Relaxed structures: F-43m InAs(110) on P6/mmm Li3N(10-10)

3 cells of InAs(110) on 6 of Li3N(10-10), with [1-1-2] along [0001]; the film is strained by +3.4% and +2.7% in the plane and −2.0% along its normal. The learned potential PET-MAD placed the film on the substrate, for up to three pairs of terminations. DFT then relaxed up to 6 Å on each side of the interface, with the rest of the substrate held and the rest of the film rigid, and the same atoms of each slab alone.

The interface (33 As, 33 In, 144 Li and 48 N atoms), relaxed in r2SCAN+rVV10:
258
Lattice="0 7.7063 0 -10.8318 0 0 0 0 60.48" pbc="T T F"
Li -10.829 1.922 6.81
Li -7.218 1.922 6.81
Li -3.608 1.922 6.81
Li -10.829 5.775 6.81
Li -7.218 5.775 6.81
Li -3.608 5.775 6.81
Li -9.023 -0.001 7.81
Li -5.412 -0.001 7.81
Li -1.801 -0.001 7.81
Li -9.023 3.852 7.81
Li -5.412 3.852 7.81
Li -1.801 3.852 7.81
N -9.027 1.925 7.863
N -5.417 1.925 7.863
N -1.806 1.925 7.863
N -9.027 5.778 7.863
N -5.417 5.778 7.863
N -1.806 5.778 7.863
Li -7.224 1.924 8.899
Li -3.614 1.924 8.899
Li -0.003 1.924 8.899
Li -7.224 5.777 8.899
Li -3.614 5.777 8.899
Li -0.003 5.777 8.899
Li -9.032 1.928 9.922
Li -5.422 1.928 9.922
Li -1.811 1.928 9.922
Li -9.032 5.781 9.922
Li -5.422 5.781 9.922
Li -1.811 5.781 9.922
Li -7.221 0.002 10.963
Li -3.61 0.002 10.963
Li 0.001 0.002 10.963
N -7.222 1.928 10.962
N -3.611 1.928 10.962
N 0 1.928 10.962
Li -7.221 3.855 10.963
Li -3.61 3.855 10.963
Li 0.001 3.855 10.963
N -7.222 5.781 10.962
N -3.611 5.781 10.962
N 0 5.781 10.962
Li -9.027 1.927 11.988
Li -5.416 1.927 11.988
Li -1.805 1.927 11.988
Li -9.027 5.78 11.988
Li -5.416 5.78 11.988
Li -1.805 5.78 11.988
Li -7.221 1.927 13.03
Li -3.611 1.927 13.03
Li 0 1.927 13.03
Li -7.221 5.78 13.03
Li -3.611 5.78 13.03
Li 0 5.78 13.03
Li -9.027 0 14.073
Li -5.416 0 14.073
Li -1.805 0 14.073
N -9.027 1.927 14.073
N -5.416 1.927 14.073
N -1.805 1.927 14.073
Li -9.027 3.853 14.073
Li -5.416 3.853 14.073
Li -1.805 3.853 14.073
N -9.027 5.78 14.073
N -5.416 5.78 14.073
N -1.805 5.78 14.073
Li -7.221 1.927 15.115
Li -3.611 1.927 15.115
Li 0 1.927 15.115
Li -7.221 5.78 15.115
Li -3.611 5.78 15.115
Li 0 5.78 15.115
Li -9.027 1.927 16.157
Li -5.416 1.927 16.157
Li -1.805 1.927 16.157
Li -9.027 5.78 16.157
Li -5.416 5.78 16.157
Li -1.805 5.78 16.157
Li -7.221 0 17.2
Li -3.611 0 17.2
Li 0 0 17.2
N -7.221 1.927 17.2
N -3.611 1.927 17.2
N 0 1.927 17.2
Li -7.221 3.853 17.2
Li -3.611 3.853 17.2
Li 0 3.853 17.2
N -7.221 5.78 17.2
N -3.611 5.78 17.2
N 0 5.78 17.2
Li -9.027 1.927 18.242
Li -5.416 1.927 18.242
Li -1.805 1.927 18.242
Li -9.027 5.78 18.242
Li -5.416 5.78 18.242
Li -1.805 5.78 18.242
Li -7.221 1.927 19.284
Li -3.611 1.927 19.284
Li 0 1.927 19.284
Li -7.221 5.78 19.284
Li -3.611 5.78 19.284
Li 0 5.78 19.284
Li -9.027 0 20.326
Li -5.416 0 20.326
Li -1.805 0 20.326
N -9.027 1.927 20.326
N -5.416 1.927 20.326
N -1.805 1.927 20.326
Li -9.027 3.853 20.326
Li -5.416 3.853 20.326
Li -1.805 3.853 20.326
N -9.027 5.78 20.326
N -5.416 5.78 20.326
N -1.805 5.78 20.326
Li -7.221 1.927 21.369
Li -3.611 1.927 21.369
Li 0 1.927 21.369
Li -7.221 5.78 21.369
Li -3.611 5.78 21.369
Li 0 5.78 21.369
Li -9.027 1.927 22.411
Li -5.416 1.927 22.411
Li -1.805 1.927 22.411
Li -9.027 5.78 22.411
Li -5.416 5.78 22.411
Li -1.805 5.78 22.411
Li -7.221 0 23.453
Li -3.611 0 23.453
Li 0 0 23.453
N -7.221 1.927 23.453
N -3.611 1.927 23.453
N 0 1.927 23.453
Li -7.221 3.853 23.453
Li -3.611 3.853 23.453
Li 0 3.853 23.453
N -7.221 5.78 23.453
N -3.611 5.78 23.453
N 0 5.78 23.453
Li -9.027 1.927 24.496
Li -5.416 1.927 24.496
Li -1.805 1.927 24.496
Li -9.027 5.78 24.496
Li -5.416 5.78 24.496
Li -1.805 5.78 24.496
Li -7.221 1.927 25.538
Li -3.611 1.927 25.538
Li 0 1.927 25.538
Li -7.221 5.78 25.538
Li -3.611 5.78 25.538
Li 0 5.78 25.538
Li -1.785 0.004 26.542
N -9.015 1.9 26.534
N -9.01 5.752 26.537
N -5.397 5.794 26.531
Li -5.457 0.017 26.565
N -5.446 1.943 26.576
N -1.771 1.918 26.553
Li -9.008 3.83 26.561
Li -1.806 3.846 26.59
Li -5.417 3.868 26.565
N -1.851 5.784 26.585
Li -8.995 7.678 26.554
Li -3.567 1.993 27.545
Li -10.792 5.625 27.549
Li -3.795 5.865 27.643
Li -10.593 1.819 27.719
Li -7.456 1.965 27.721
Li -6.978 5.74 27.719
Li -1.754 1.921 28.612
Li -5.39 1.988 28.575
Li -8.98 5.786 28.571
Li -1.762 5.863 28.553
N -3.553 2.099 29.453
N -10.815 5.597 29.471
Li -5.382 5.748 29.548
Li -3.421 3.957 29.626
Li -7.143 7.698 29.621
Li -9.058 1.822 29.679
Li -0.003 3.71 29.688
Li -3.631 0.178 29.781
N -7.309 5.838 29.764
N -0.168 1.796 29.945
N -7.062 1.897 29.916
Li -0.148 7.536 29.875
Li -7.363 3.892 30.042
N -3.437 5.879 30.005
Li -1.496 5.572 30.619
Li -4.988 2.211 30.668
Li -9.291 5.662 30.713
Li -2.121 1.936 30.79
Li -6.972 5.923 31.651
Li -10.603 1.495 31.817
In -7.212 1.548 32.074
In -3.64 6.253 32.152
As -8.38 3.914 32.566
As -0.985 6.749 32.642
As -4.704 0.926 32.686
In -0.043 4.361 33.08
As -8.204 0.025 34.352
As -4.65 4.983 34.376
In -3.844 2.432 34.615
As -1.126 2.506 34.591
In -7.343 5.156 34.66
In 0 0.04 34.834
In -7.326 1.213 36.597
In -3.773 6.315 36.564
As -8.24 3.772 36.709
In -0.093 3.835 36.703
As -4.653 1.153 36.751
As -1.075 6.336 36.755
In -3.709 2.536 38.788
As -1.024 2.499 38.788
In -7.32 5.105 38.788
As -4.634 5.068 38.788
As -8.245 7.636 38.788
In -0.099 7.673 38.788
As -4.634 1.214 40.897
In -7.32 1.251 40.897
As -8.245 3.783 40.897
In -0.099 3.82 40.897
In -3.709 6.389 40.897
As -1.024 6.352 40.897
In -3.709 2.536 43.006
As -1.024 2.499 43.006
In -7.32 5.105 43.006
As -4.634 5.068 43.006
As -8.245 7.636 43.006
In -0.099 7.673 43.006
As -4.634 1.214 45.115
In -7.32 1.251 45.114
As -8.245 3.783 45.115
In -0.099 3.82 45.114
In -3.709 6.389 45.114
As -1.024 6.352 45.115
In -3.709 2.536 47.223
As -1.024 2.499 47.224
In -7.32 5.105 47.223
As -4.634 5.068 47.224
As -8.245 7.636 47.224
In -0.099 7.673 47.223
In -7.309 1.264 49.3
In -0.088 3.833 49.3
In -3.698 6.402 49.3
As -4.614 1.238 49.354
As -8.224 3.807 49.354
As -1.003 6.375 49.354
As -1.028 2.483 51.424
As -4.639 5.052 51.424
As -8.25 7.621 51.424
In -3.706 2.534 51.519
In -7.317 5.103 51.519
In -0.095 7.671 51.519
In -7.072 1.61 53.036
In -10.683 4.179 53.036
In -3.462 6.748 53.036
As -4.536 1.352 53.753
As -8.147 3.921 53.753
As -0.926 6.49 53.753

The strained slab of F-43m InAs(110) alone (33 As and 33 In atoms), relaxed in r2SCAN+rVV10:
66
Lattice="0 7.7063 0 -10.8318 0 0 0 0 34.56" pbc="T T F"
As -4.503 1.345 6.526
As -8.114 3.913 6.526
As -0.893 6.482 6.526
In -7.032 1.609 7.244
In -10.643 4.178 7.244
In -3.422 6.747 7.244
In -3.679 2.521 8.761
In -7.29 5.09 8.761
In -0.069 7.658 8.761
As -0.996 2.479 8.857
As -4.606 5.048 8.857
As -8.217 7.617 8.857
As -4.586 1.231 10.931
As -8.197 3.8 10.931
As -0.976 6.368 10.931
In -7.281 1.256 10.978
In -0.06 3.824 10.978
In -3.671 6.393 10.978
In -3.679 2.527 13.061
As -0.993 2.49 13.061
In -7.289 5.095 13.061
As -4.604 5.058 13.061
As -8.214 7.627 13.061
In -0.068 7.664 13.061
In -7.289 1.242 15.17
As -4.604 1.205 15.17
As -8.214 3.774 15.17
In -0.068 3.811 15.17
As -0.993 6.343 15.17
In -3.679 6.38 15.17
In -3.679 2.527 17.279
As -0.993 2.49 17.279
In -7.289 5.095 17.279
As -4.604 5.058 17.279
As -8.214 7.627 17.279
In -0.068 7.664 17.279
In -7.289 1.242 19.388
As -4.604 1.205 19.388
As -8.214 3.774 19.388
In -0.068 3.811 19.388
As -0.993 6.343 19.388
In -3.679 6.38 19.388
In -3.679 2.527 21.497
As -0.993 2.49 21.497
In -7.289 5.095 21.497
As -4.604 5.058 21.497
As -8.214 7.627 21.497
In -0.068 7.664 21.497
As -4.583 1.229 23.627
In -7.279 1.255 23.574
As -8.194 3.798 23.627
In -0.057 3.824 23.574
In -3.668 6.393 23.574
As -0.973 6.366 23.627
As -0.998 2.474 25.697
As -4.609 5.043 25.697
As -8.219 7.612 25.697
In -3.676 2.525 25.792
In -7.286 5.094 25.792
In -0.065 7.662 25.792
In -7.042 1.601 27.309
In -10.653 4.17 27.309
In -3.431 6.739 27.309
As -4.506 1.343 28.026
As -8.116 3.912 28.026
As -0.895 6.481 28.026
